Relaxed structures from a DFT study of these cases:
- tricarbonyl(trimethylenemethane)ruthenium adsorbed on a full inhibitor layer of trimethoxy(propyl)silane (bound by Si(nPr)(OMe)3 → SiC5H13O2* + CH2O* + ½ H2; 2.0 per nm²) on bare W(110)
- the reaction Ru(tmm)(CO)3 → Ru(tmm)(CO)2* + CO* (Ru(tmm)(CO)3 = tricarbonyl(trimethylenemethane)ruthenium) at a full inhibitor layer of trimethoxy(propyl)silane (bound by Si(nPr)(OMe)3 → SiC5H13O2* + CH2O* + ½ H2; 2.0 per nm²) on bare W(110)
- the reaction [C5H13O2Si]* + Ru(tmm)(CO)3 → [C5H13O2Si]Ru(tmm)(CO)2* + CO (Ru(tmm)(CO)3 = tricarbonyl(trimethylenemethane)ruthenium) at a full inhibitor layer of trimethoxy(propyl)silane (bound by Si(nPr)(OMe)3 → SiC5H13O2* + CH2O* + ½ H2; 2.0 per nm²) on bare W(110)
- the reaction Ru(tmm)(CO)3 → C7H5O3Ru* + H* (by C-H scission; Ru(tmm)(CO)3 = tricarbonyl(trimethylenemethane)ruthenium) at a full inhibitor layer of trimethoxy(propyl)silane (bound by Si(nPr)(OMe)3 → SiC5H13O2* + CH2O* + ½ H2; 2.0 per nm²) on bare W(110)
- tricarbonyl(trimethylenemethane)ruthenium adsorbed on a full inhibitor layer of trimethoxy(propyl)silane (bound by Si(nPr)(OMe)3 → SiC5H13O2* + CH2O* + ½ H2; 2.0 per nm²), less one molecule per cell, on bare W(110)
- the reaction Ru(tmm)(CO)3 → C7H5O3Ru* + H* (by C-H scission; Ru(tmm)(CO)3 = tricarbonyl(trimethylenemethane)ruthenium) at a full inhibitor layer of trimethoxy(propyl)silane (bound by Si(nPr)(OMe)3 → SiC5H13O2* + CH2O* + ½ H2; 2.0 per nm²), less one molecule per cell, on bare W(110)

They can include metastable forms and reference structures, such as a clean host or a free molecule. Learned potentials proposed many of the starting structures, and made any amorphous part.

A slab (C25H51O12RuSi3W84), relaxed in r2SCAN+rVV10 with the first 42 atoms held:
176
Lattice="12.9382 0 0 -5.9863 11.47 0 0 0 30" pbc="T T F"
W 3.862 0.273 6
W 11.586 0.819 6
W 6.373 1.365 6
W 1.159 1.912 6
W 8.883 2.458 6
W 3.669 3.004 6
W -1.545 3.55 6
W 6.179 4.096 6
W 0.965 4.643 6
W 8.69 5.189 6
W 3.476 5.735 6
W -1.738 6.281 6
W 5.986 6.827 6
W 0.772 7.374 6
W 8.497 7.92 6
W 3.283 8.466 6
W -1.931 9.012 6
W 5.793 9.558 6
W 0.579 10.104 6
W -4.635 10.651 6
W 3.09 11.197 6
W 0 0 8.235
W 7.724 0.546 8.235
W 2.51 1.092 8.235
W 10.235 1.639 8.235
W 5.021 2.185 8.235
W -0.193 2.731 8.235
W 7.531 3.277 8.235
W 2.317 3.823 8.235
W 10.042 4.37 8.235
W 4.828 4.916 8.235
W -0.386 5.462 8.235
W 7.338 6.008 8.235
W 2.124 6.554 8.235
W -3.09 7.101 8.235
W 4.635 7.647 8.235
W -0.579 8.193 8.235
W 7.145 8.739 8.235
W 1.931 9.285 8.235
W -3.283 9.832 8.235
W 4.441 10.378 8.235
W -0.772 10.924 8.235
W 11.593 0.816 10.448
W 0.807 7.376 10.45
W -4.622 10.644 10.418
W 3.868 0.277 10.483
W 6.376 1.364 10.478
W 1.152 1.925 10.478
W 8.873 2.465 10.472
W 3.672 2.995 10.477
W -1.552 3.521 10.492
W 6.17 4.103 10.488
W 0.961 4.652 10.454
W 8.694 5.187 10.491
W 3.486 5.733 10.492
W -1.741 6.277 10.463
W 5.991 6.824 10.451
W 8.496 7.907 10.478
W 3.275 8.467 10.495
W -1.932 9.004 10.464
W 5.774 9.557 10.469
W 0.571 10.113 10.475
W 3.086 11.197 10.493
W 7.707 0.526 12.62
W 10.086 4.415 12.646
W 4.808 4.95 12.639
W -0.369 5.421 12.59
W -0.541 8.134 12.577
W 7.179 8.745 12.619
W -3.298 9.828 12.632
W 6.974 11.411 12.56
W 2.455 1.07 12.67
W 10.199 1.618 12.733
W 5.001 2.171 12.698
W -0.199 2.75 12.691
W 7.494 3.284 12.657
W 2.324 3.804 12.699
W 7.325 6.026 12.707
W 2.117 6.509 12.74
W -3.053 7.171 12.724
W 4.572 7.691 12.711
W 1.929 9.319 12.697
W 4.469 10.409 12.691
W -0.794 10.925 12.664
O 11.66 1.846 14.332
C -1.94 8.563 14.333
O -2.044 10.006 14.295
C 11.675 0.411 14.355
O 8.546 6.555 14.395
C 7.425 7.391 14.469
H -0.814 8.357 14.534
H 12.759 0.103 14.57
H 7.709 8.481 14.634
Si 9.237 2.637 14.833
O 2.539 1.072 14.872
O 4.756 2.366 14.884
Si 3.042 2.752 14.852
O 7.608 3.161 14.89
O 9.979 4.196 14.858
O 2.215 6.656 14.923
Si 3.408 7.922 14.937
O 2.274 9.272 14.869
H 11.137 0.034 15.227
H -2.405 8.173 15.242
H 6.739 7.076 15.253
H 6.183 4.492 15.503
H 0.244 6.712 15.547
H 0.7 10.434 15.455
H -4.342 10.816 15.488
H 6.324 1.276 15.589
H -1.888 5.766 15.588
H 4.757 0.434 15.659
H -1.065 4.188 15.703
H 5.918 9.455 15.691
C 5.263 1.391 15.801
C -2.025 4.704 15.801
H 1.102 5.183 15.784
C 1.202 6.268 15.836
C 1.262 9.579 15.83
C 1.963 0.301 15.912
C 7.134 4.098 15.863
H 7.849 4.917 15.976
H 0.579 8.739 15.958
H 1.098 0.818 16.344
H 3.273 11.379 16.317
H 3.618 5.178 16.485
C 9.594 2.019 16.587
H 2.704 0.115 16.695
H 10.681 1.95 16.711
C 2.748 3.212 16.674
H 5.119 1.742 16.828
H 1.694 3.483 16.809
H 6.989 3.578 16.814
H 10.523 4.575 16.813
H 1.47 6.577 16.848
H 9.18 6.858 16.82
C 3.855 7.994 16.808
H -3.855 8.689 16.791
C 5.941 9.404 16.783
H 1.713 9.824 16.791
H 7.852 0.779 16.862
H 5.887 7.245 16.923
C 8.936 0.707 16.995
H 6.977 9.507 17.107
H 4.692 3.984 17.155
C 3.656 4.332 17.179
H 3.319 8.855 17.224
H 5.383 10.261 17.17
H 2.903 2.321 17.296
H 9.267 2.813 17.274
H 3.401 7.117 17.277
C 5.308 8.109 17.266
C -3.797 7.783 17.384
O -0.795 10.331 17.97
O -0.451 5.631 18.35
C 9.231 0.325 18.441
H 5.347 8.071 18.362
C -1.339 9.411 18.383
H 10.307 0.245 18.615
C 3.319 4.784 18.595
C -1.135 6.518 18.593
H 2.298 5.171 18.652
C 8.568 7.789 18.692
H 2.79 10.838 18.713
H -4.329 9.953 18.841
H 3.999 5.565 18.946
H 8.875 5.66 18.969
H 8.845 1.083 19.127
Ru -2.328 7.928 19.078
H 3.386 3.945 19.293
C -4.256 9.027 19.398
C 8.83 6.619 19.472
H -4.567 9.069 20.434
H 8.518 6.6 20.509
C -1.714 8.067 20.884
O -1.388 8.162 21.976

A slab (C25H51O12RuSi3W84), relaxed in r2SCAN+rVV10 with the first 42 atoms held:
176
Lattice="12.9382 0 0 -5.9863 11.47 0 0 0 30" pbc="T T F"
W 3.862 0.273 6
W 11.586 0.819 6
W 6.373 1.365 6
W 1.159 1.912 6
W 8.883 2.458 6
W 3.669 3.004 6
W -1.545 3.55 6
W 6.179 4.096 6
W 0.965 4.643 6
W 8.69 5.189 6
W 3.476 5.735 6
W -1.738 6.281 6
W 5.986 6.827 6
W 0.772 7.374 6
W 8.497 7.92 6
W 3.283 8.466 6
W -1.931 9.012 6
W 5.793 9.558 6
W 0.579 10.104 6
W -4.635 10.651 6
W 3.09 11.197 6
W 0 0 8.235
W 7.724 0.546 8.235
W 2.51 1.092 8.235
W 10.235 1.639 8.235
W 5.021 2.185 8.235
W -0.193 2.731 8.235
W 7.531 3.277 8.235
W 2.317 3.823 8.235
W 10.042 4.37 8.235
W 4.828 4.916 8.235
W -0.386 5.462 8.235
W 7.338 6.008 8.235
W 2.124 6.554 8.235
W -3.09 7.101 8.235
W 4.635 7.647 8.235
W -0.579 8.193 8.235
W 7.145 8.739 8.235
W 1.931 9.285 8.235
W -3.283 9.832 8.235
W 4.441 10.378 8.235
W -0.772 10.924 8.235
W 5.996 6.822 10.441
W 0.806 7.376 10.45
W -4.622 10.643 10.419
W 3.868 0.276 10.484
W 11.592 0.815 10.452
W 6.376 1.364 10.479
W 1.151 1.923 10.478
W 8.872 2.466 10.474
W 3.671 2.993 10.475
W -1.552 3.52 10.493
W 6.171 4.103 10.489
W 0.959 4.65 10.453
W 8.695 5.188 10.492
W 3.483 5.73 10.486
W -1.741 6.277 10.466
W 8.498 7.908 10.48
W 3.272 8.47 10.486
W -1.93 9.003 10.468
W 5.777 9.562 10.465
W 0.571 10.113 10.478
W 3.086 11.2 10.497
W 7.708 0.525 12.626
W 10.085 4.418 12.646
W 4.807 4.947 12.635
W -0.369 5.42 12.591
W -0.537 8.133 12.587
W 7.177 8.746 12.623
W -3.298 9.828 12.637
W 6.975 11.409 12.561
W 2.455 1.069 12.668
W 10.195 1.622 12.744
W 5 2.173 12.696
W -0.202 2.745 12.695
W 7.492 3.285 12.66
W 2.322 3.801 12.695
W 7.326 6.033 12.714
W 2.115 6.502 12.727
W -3.058 7.173 12.73
W 4.589 7.686 12.656
W 1.937 9.316 12.697
W 4.473 10.41 12.699
W -0.79 10.924 12.67
O 11.663 1.826 14.338
C -1.937 8.566 14.337
O -2.044 10.008 14.3
C 11.677 0.388 14.365
O 8.525 6.567 14.417
C 7.396 7.393 14.488
H -0.808 8.365 14.542
H 12.764 0.085 14.572
H 7.667 8.49 14.649
Si 9.243 2.676 14.839
O 9.978 4.238 14.848
Si 3.46 7.871 14.85
O 2.536 1.074 14.87
O 4.75 2.373 14.881
Si 3.036 2.754 14.851
O 7.606 3.177 14.892
O 2.249 6.633 14.914
O 2.388 9.252 14.88
H 11.149 0.008 15.244
H -2.403 8.173 15.244
H 6.71 7.081 15.279
H 6.16 4.48 15.512
H -1.845 5.81 15.505
H -4.353 10.825 15.488
H 6.321 1.283 15.583
H 0.301 6.801 15.585
H 4.758 0.439 15.655
H 1.032 10.544 15.698
C 5.261 1.398 15.797
H -1.13 4.208 15.825
C -2.061 4.783 15.804
H 1.085 5.232 15.823
C 1.965 0.305 15.913
C 7.12 4.106 15.867
C 1.241 6.311 15.856
H 0.639 8.838 15.932
C 1.453 9.563 15.913
H 7.82 4.938 15.975
H 9.066 0.044 16.349
H 5.881 9.153 16.303
H 1.111 0.827 16.359
H 3.518 5.201 16.483
C 9.603 2.101 16.604
C 4.182 7.855 16.6
H 2.716 0.108 16.686
H 10.685 1.954 16.703
C 2.724 3.21 16.672
H 4.802 6.955 16.691
H 5.118 1.749 16.824
H 1.66 3.449 16.793
H 6.99 3.583 16.819
H 10.413 4.774 16.793
H -3.781 9.001 16.784
H 4.43 9.991 16.796
H 1.553 6.618 16.856
H 9.148 7.164 16.862
H 1.959 9.575 16.881
H 7.78 1.022 17.001
C 5.013 9.081 16.971
C 8.86 0.853 17.056
H 4.637 4.053 17.162
C 3.587 4.361 17.179
H 2.898 2.326 17.299
H 9.353 2.935 17.274
H 3.377 7.729 17.338
C -3.751 8.107 17.397
O -0.54 10.528 17.944
O -0.494 5.771 18.282
C -1.135 9.626 18.324
C 5.467 9.044 18.424
C 9.221 0.426 18.472
C -1.11 6.706 18.527
H 10.294 0.242 18.563
C 3.224 4.813 18.589
H 2.182 5.139 18.638
H 6.034 8.133 18.626
C -4.252 8.179 18.731
H 6.101 9.896 18.68
H -4.069 10.337 18.819
H 2.711 10.983 18.769
H 3.854 5.642 18.922
Ru -2.193 8.198 19.032
H 8.87 6.043 19.051
H 4.605 9.053 19.097
H 8.959 1.208 19.19
H 3.342 3.993 19.302
C -4.026 9.423 19.399
C 8.908 7.014 19.529
H -4.295 9.511 20.444
H 8.641 7.04 20.578
C -1.51 8.313 20.812
O -1.145 8.389 21.893

A slab (C18H45O9Si3W84), relaxed in r2SCAN+rVV10 with the first 42 atoms held:
159
Lattice="12.9382 0 0 -5.9863 11.47 0 0 0 27.5" pbc="T T F"
W 3.862 0.273 6
W 11.586 0.819 6
W 6.373 1.365 6
W 1.159 1.912 6
W 8.883 2.458 6
W 3.669 3.004 6
W -1.545 3.55 6
W 6.179 4.096 6
W 0.965 4.643 6
W 8.69 5.189 6
W 3.476 5.735 6
W -1.738 6.281 6
W 5.986 6.827 6
W 0.772 7.374 6
W 8.497 7.92 6
W 3.283 8.466 6
W -1.931 9.012 6
W 5.793 9.558 6
W 0.579 10.104 6
W -4.635 10.651 6
W 3.09 11.197 6
W 0 0 8.235
W 7.724 0.546 8.235
W 2.51 1.092 8.235
W 10.235 1.639 8.235
W 5.021 2.185 8.235
W -0.193 2.731 8.235
W 7.531 3.277 8.235
W 2.317 3.823 8.235
W 10.042 4.37 8.235
W 4.828 4.916 8.235
W -0.386 5.462 8.235
W 7.338 6.008 8.235
W 2.124 6.554 8.235
W -3.09 7.101 8.235
W 4.635 7.647 8.235
W -0.579 8.193 8.235
W 7.145 8.739 8.235
W 1.931 9.285 8.235
W -3.283 9.832 8.235
W 4.441 10.378 8.235
W -0.772 10.924 8.235
W 5.996 6.821 10.44
W -4.622 10.643 10.419
W 3.868 0.277 10.484
W 11.592 0.815 10.452
W 6.377 1.364 10.48
W 1.151 1.924 10.478
W 8.873 2.465 10.475
W 3.671 2.993 10.476
W -1.552 3.52 10.492
W 6.171 4.103 10.49
W 0.959 4.651 10.454
W 8.695 5.188 10.492
W 3.483 5.729 10.487
W -1.741 6.278 10.465
W 0.804 7.376 10.454
W 8.497 7.908 10.479
W 3.271 8.47 10.485
W -1.93 9.003 10.468
W 5.777 9.561 10.464
W 0.571 10.113 10.479
W 3.087 11.2 10.497
W 7.709 0.527 12.627
W 10.085 4.416 12.643
W 4.807 4.947 12.636
W -0.367 5.42 12.591
W -0.539 8.132 12.593
W 7.176 8.745 12.622
W -3.299 9.828 12.632
W 6.975 11.408 12.561
W 2.457 1.069 12.67
W 10.198 1.621 12.744
W 5.005 2.173 12.697
W -0.199 2.744 12.691
W 7.496 3.285 12.662
W 2.323 3.801 12.7
W 7.325 6.036 12.715
W 2.116 6.502 12.733
W -3.057 7.175 12.727
W 4.586 7.684 12.653
W 1.936 9.318 12.696
W 4.471 10.408 12.697
W -0.789 10.922 12.669
O 11.668 1.83 14.336
C -1.96 8.57 14.347
O -2.049 10.014 14.291
C 11.674 0.393 14.362
O 8.536 6.559 14.405
C 7.417 7.396 14.492
H 12.761 0.081 14.566
H -0.839 8.359 14.564
H 7.7 8.486 14.656
Si 3.05 2.749 14.849
Si 9.257 2.682 14.841
Si 3.456 7.877 14.846
O 2.558 1.067 14.871
O 4.765 2.371 14.886
O 7.623 3.187 14.896
O 9.998 4.242 14.853
O 2.251 6.641 14.935
O 2.389 9.26 14.888
H 11.149 0.018 15.245
H -2.455 8.197 15.25
H 6.734 7.083 15.284
H 6.182 4.499 15.51
H -1.832 5.813 15.515
H -4.319 10.815 15.505
H 6.344 1.295 15.586
H -1.015 4.231 15.617
H 0.297 6.804 15.579
H 4.782 0.445 15.68
H 1.06 10.568 15.72
C 5.285 1.407 15.807
C -1.966 4.757 15.754
C 1.952 0.317 15.911
C 7.139 4.12 15.871
H 1.1 5.254 15.876
C 1.238 6.336 15.879
H 0.633 8.866 15.936
H 5.798 9.248 15.876
C 1.46 9.576 15.926
H 7.845 4.945 15.983
H 9.145 0.031 16.325
H 1.066 0.835 16.294
H 3.512 5.213 16.471
C 9.632 2.102 16.602
H 4.87 6.966 16.615
C 4.271 7.884 16.554
H 2.665 0.166 16.726
H 10.719 1.993 16.692
C 2.735 3.214 16.667
H 5.15 1.772 16.831
H 1.669 3.445 16.783
H 7.002 3.596 16.821
H -2.317 4.65 16.783
C 5.176 9.099 16.767
H 4.555 9.996 16.845
H 1.535 6.679 16.873
H 1.97 9.566 16.892
H 7.858 0.961 17.042
C 8.944 0.822 17.054
H 4.641 4.077 17.151
C 3.588 4.376 17.169
H 2.913 2.335 17.3
H 9.356 2.922 17.278
H 3.538 7.814 17.37
H 6.741 8.132 17.906
C 6.063 8.986 17.999
H 6.673 9.882 18.144
C 9.375 0.382 18.448
H 10.457 0.233 18.493
C 3.226 4.829 18.578
H 2.184 5.154 18.63
H 2.911 10.915 18.749
H 3.854 5.66 18.908
H 5.466 8.836 18.903
H 9.116 1.141 19.19
H 3.346 4.011 19.294

A slab (C18H45O9Si3W84), relaxed in r2SCAN+rVV10 with the first 42 atoms held:
159
Lattice="12.9382 0 0 -5.9863 11.47 0 0 0 27.5" pbc="T T F"
W 3.862 0.273 6
W 11.586 0.819 6
W 6.373 1.365 6
W 1.159 1.912 6
W 8.883 2.458 6
W 3.669 3.004 6
W -1.545 3.55 6
W 6.179 4.096 6
W 0.965 4.643 6
W 8.69 5.189 6
W 3.476 5.735 6
W -1.738 6.281 6
W 5.986 6.827 6
W 0.772 7.374 6
W 8.497 7.92 6
W 3.283 8.466 6
W -1.931 9.012 6
W 5.793 9.558 6
W 0.579 10.104 6
W -4.635 10.651 6
W 3.09 11.197 6
W 0 0 8.235
W 7.724 0.546 8.235
W 2.51 1.092 8.235
W 10.235 1.639 8.235
W 5.021 2.185 8.235
W -0.193 2.731 8.235
W 7.531 3.277 8.235
W 2.317 3.823 8.235
W 10.042 4.37 8.235
W 4.828 4.916 8.235
W -0.386 5.462 8.235
W 7.338 6.008 8.235
W 2.124 6.554 8.235
W -3.09 7.101 8.235
W 4.635 7.647 8.235
W -0.579 8.193 8.235
W 7.145 8.739 8.235
W 1.931 9.285 8.235
W -3.283 9.832 8.235
W 4.441 10.378 8.235
W -0.772 10.924 8.235
W 0.944 4.646 10.436
W 0.806 7.381 10.447
W -4.631 10.647 10.42
W 3.876 0.271 10.475
W 11.577 0.811 10.493
W 6.36 1.37 10.485
W 1.139 1.917 10.488
W 8.86 2.441 10.476
W 3.666 2.992 10.466
W -1.552 3.542 10.475
W 6.174 4.104 10.479
W 8.69 5.186 10.48
W 3.481 5.732 10.462
W -1.732 6.294 10.456
W 5.985 6.834 10.471
W 8.502 7.906 10.479
W 3.297 8.492 10.493
W -1.925 9.005 10.472
W 5.797 9.561 10.479
W 0.585 10.118 10.5
W 3.091 11.184 10.487
W 10.086 4.407 12.549
W 2.518 1.069 12.629
W 4.8 4.919 12.598
W -0.364 5.424 12.607
W 2.123 6.525 12.569
W -0.526 8.125 12.607
W 7.212 8.746 12.607
W -3.302 9.821 12.613
W 7.684 0.534 12.702
W 10.125 1.695 12.656
W 4.973 2.189 12.7
W -0.222 2.734 12.689
W 7.474 3.318 12.694
W 2.286 3.82 12.668
W 7.371 6.014 12.72
W -3.034 7.163 12.737
W 4.613 7.615 12.681
W -0.778 10.931 12.692
W 6.947 11.446 12.659
W 1.944 9.292 12.754
W 4.498 10.38 12.775
O -0.207 1.29 14.31
O -2.032 10.001 14.267
O 8.575 6.55 14.41
C -1.939 8.559 14.351
C 7.426 7.353 14.483
C 11.932 0.142 14.622
H -0.837 8.335 14.594
H 7.674 8.452 14.644
O 2.511 1.009 14.803
Si 2.791 2.739 14.84
Si 8.286 1.602 14.886
O 9.957 2.113 14.901
O 7.548 3.153 14.925
H 9.971 4.208 14.942
O 4.471 7.602 14.906
Si 3.916 9.233 14.925
H 10.966 0.418 15.018
O 2.212 9.071 14.999
O 4.503 2.598 15.06
H -2.455 8.19 15.243
H 6.747 7.03 15.273
H -4.313 10.684 15.304
H 6.49 11.004 15.342
H 2.837 6.408 15.355
C 10.373 3.335 15.496
H -1.477 3.384 15.477
H 4.424 5.671 15.591
H 5.34 0.811 15.677
C 3.858 6.6 15.7
C 2.065 0.103 15.803
H 6.237 4.438 15.819
H 7.946 4.949 15.865
H 0.86 7.787 15.879
C 7.268 4.1 15.951
H 1.255 5.097 16.024
C 1.28 8.786 16.034
H 0.48 9.531 15.992
C 4.963 1.742 16.106
H 0.935 2.617 16.294
H 6.575 9.305 16.339
H 1.281 0.56 16.408
H 2.442 11.238 16.431
H -3.082 11.273 16.435
C 1.903 3.104 16.482
H 10.003 3.401 16.522
C 8.147 0.811 16.611
H 5.755 2.251 16.648
H 3.849 6.918 16.749
C 4.47 9.707 16.687
H 4.163 1.517 16.813
H 4.488 10.796 16.774
H 7.096 0.754 16.898
H 7.382 3.627 16.929
C 1.628 4.543 16.895
H 1.769 8.83 17.01
C 5.833 9.166 17.131
H 2.56 5.026 17.203
H 2.352 2.554 17.32
H 5.776 8.084 17.283
H 3.712 9.376 17.408
H 10.035 1.317 17.541
H -0.337 4.193 17.736
C 8.969 1.338 17.793
H 8.732 2.387 17.995
C 0.616 4.641 18.031
H 0.423 5.678 18.315
H 6.433 10.919 18.251
C 6.329 9.841 18.404
H 7.299 9.45 18.72
H 0.967 4.108 18.919
H 2.997 10.954 18.92
C 8.731 0.536 19.069
H 5.623 9.695 19.226
H 7.68 0.586 19.365
H 9.334 0.91 19.899

A slab (C25H51O12RuSi3W84), relaxed in r2SCAN+rVV10 with the first 42 atoms held:
176
Lattice="12.9382 0 0 -5.9863 11.47 0 0 0 30" pbc="T T F"
W 3.862 0.273 6
W 11.586 0.819 6
W 6.373 1.365 6
W 1.159 1.912 6
W 8.883 2.458 6
W 3.669 3.004 6
W -1.545 3.55 6
W 6.179 4.096 6
W 0.965 4.643 6
W 8.69 5.189 6
W 3.476 5.735 6
W -1.738 6.281 6
W 5.986 6.827 6
W 0.772 7.374 6
W 8.497 7.92 6
W 3.283 8.466 6
W -1.931 9.012 6
W 5.793 9.558 6
W 0.579 10.104 6
W -4.635 10.651 6
W 3.09 11.197 6
W 0 0 8.235
W 7.724 0.546 8.235
W 2.51 1.092 8.235
W 10.235 1.639 8.235
W 5.021 2.185 8.235
W -0.193 2.731 8.235
W 7.531 3.277 8.235
W 2.317 3.823 8.235
W 10.042 4.37 8.235
W 4.828 4.916 8.235
W -0.386 5.462 8.235
W 7.338 6.008 8.235
W 2.124 6.554 8.235
W -3.09 7.101 8.235
W 4.635 7.647 8.235
W -0.579 8.193 8.235
W 7.145 8.739 8.235
W 1.931 9.285 8.235
W -3.283 9.832 8.235
W 4.441 10.378 8.235
W -0.772 10.924 8.235
W 0.955 4.642 10.434
W -4.631 10.651 10.417
W 3.875 0.281 10.468
W 11.581 0.81 10.478
W 6.365 1.368 10.471
W 1.144 1.924 10.492
W 8.863 2.441 10.463
W 3.664 2.997 10.468
W -1.535 3.565 10.486
W 6.172 4.1 10.475
W 8.689 5.187 10.47
W 3.477 5.727 10.476
W -1.728 6.298 10.472
W 5.985 6.834 10.468
W 0.791 7.357 10.469
W 8.504 7.909 10.476
W 3.293 8.488 10.49
W -1.92 9.01 10.465
W 5.798 9.561 10.475
W 0.588 10.109 10.494
W 3.091 11.179 10.483
W 10.059 4.392 12.533
W 2.509 1.088 12.624
W 10.13 1.672 12.622
W 4.807 4.919 12.603
W 2.124 6.533 12.581
W -0.547 8.139 12.633
W 7.212 8.747 12.609
W -3.308 9.835 12.606
W 7.688 0.514 12.694
W 4.997 2.186 12.697
W -0.235 2.719 12.673
W 7.469 3.295 12.687
W 2.332 3.822 12.74
W 7.365 6.009 12.71
W -3.073 7.184 12.685
W 4.626 7.623 12.675
W -0.776 10.942 12.663
W 6.949 11.449 12.659
W -0.407 5.455 12.847
W 1.951 9.278 12.751
W 4.509 10.391 12.768
H 0.662 4.029 13.795
O -0.2 1.271 14.311
C -1.968 8.738 14.325
O -2.059 10.156 14.263
O 8.602 6.534 14.386
C 7.449 7.33 14.475
C 11.937 0.131 14.624
H 7.692 8.432 14.632
H -0.876 8.498 14.591
O 2.488 1.07 14.799
O 9.957 2.06 14.777
H 9.872 4.152 14.787
Si 8.287 1.565 14.9
O 4.719 2.349 14.888
Si 3.015 2.734 14.903
O 7.581 3.132 14.881
C -0.96 5.974 14.874
O 4.526 7.622 14.858
Si 3.951 9.237 14.932
H 10.974 0.407 15.026
H -2.028 6.186 14.98
O 2.248 8.99 14.998
H -2.52 8.346 15.182
C 10.34 3.3 15.334
H -1.52 3.399 15.301
H 6.792 7.005 15.281
H -4.357 10.76 15.309
H 6.492 10.986 15.338
H 3.112 6.229 15.426
H 6.191 1.158 15.648
H 4.806 5.736 15.579
H 4.601 0.425 15.678
C 4.108 6.567 15.708
H 0.936 10.424 15.684
C 1.986 0.192 15.808
C 5.142 1.36 15.827
H 6.228 4.323 15.838
C 7.273 4.035 15.943
H 7.915 4.914 15.874
H 1.465 5.217 15.92
H 0.5 8.73 16.02
C 1.316 9.445 15.978
C -0.329 6.392 16.084
H 1.169 0.672 16.347
H 6.651 9.283 16.289
H 9.979 3.38 16.359
H -3.203 11.386 16.501
H 8.943 0.067 16.626
C 0.926 5.894 16.57
C 8.455 1.038 16.74
H 4.117 6.907 16.746
C 4.551 9.656 16.699
H 5 1.738 16.839
C 2.711 3.016 16.753
H 4.593 10.737 16.847
H 1.668 3.307 16.887
H 7.43 3.54 16.902
H -2.071 7.4 16.971
H 1.792 9.499 16.959
H 9.254 1.685 17.125
C -1.043 7.095 17.144
C 5.926 9.093 17.086
H 2.788 2.021 17.206
H 4.641 3.901 17.237
H 1.536 6.544 17.192
H 5.881 8.005 17.183
H 3.282 4.992 17.39
H 3.809 9.295 17.424
H 6.639 0.175 17.573
C 3.597 3.964 17.562
O -0.529 1.984 17.671
C -0.53 3.139 17.66
Ru -0.761 5.041 17.738
H -0.473 7.787 17.757
C 7.418 0.889 17.854
H 6.906 1.838 18.039
C 10.367 4.871 18.309
H 6.553 10.782 18.29
C 6.442 9.7 18.385
O 9.275 4.833 18.675
H 7.412 9.28 18.664
H 2.583 10.925 19.011
C 8.075 0.421 19.15
C 3.518 3.67 19.056
H 5.748 9.511 19.207
H 3.885 2.662 19.274
H 2.485 3.726 19.405
C 0.036 5.399 19.408
H 8.837 1.132 19.478
H 4.111 4.376 19.641
H 7.345 0.313 19.953
O 0.52 5.619 20.427
